Relaxed crystal structures

Lu5Pd4Si6 (Immm), relaxed in r2SCAN:
{"group": "Immm", "cell": {"a": 4.092, "b": 9.573, "c": 13.634}, "sites": [["Lu", "2a", 0, 0, 0], ["Lu", "4h", 0, 0.1754, 0.5], ["Lu", "4i", 0, 0, 0.2744], ["Pd", "8l", 0, 0.2662, 0.1678], ["Si", "4j", 0.5, 0, 0.4128], ["Si", "8l", 0, 0.3759, 0.3498]]}

Lu5Pd4Si6 (C2/m), relaxed in r2SCAN:
{"group": "C2/m", "cell": {"a": 10.102, "b": 4.223, "c": 12.794, "beta": 99.47}, "sites": [["Lu", "2c", 0, 0, 0.5], ["Lu", "4i", 0.3783, 0, 0.0848], ["Lu", "4i", 0.2385, 0, 0.3092], ["Pd", "4i", 0.6879, 0, 0.1421], ["Pd", "4i", 0.5244, 0, 0.3163], ["Si", "4i", 0.0763, 0, 0.087], ["Si", "4i", 0.927, 0, 0.2425], ["Si", "4i", 0.7022, 0, 0.4631]]}
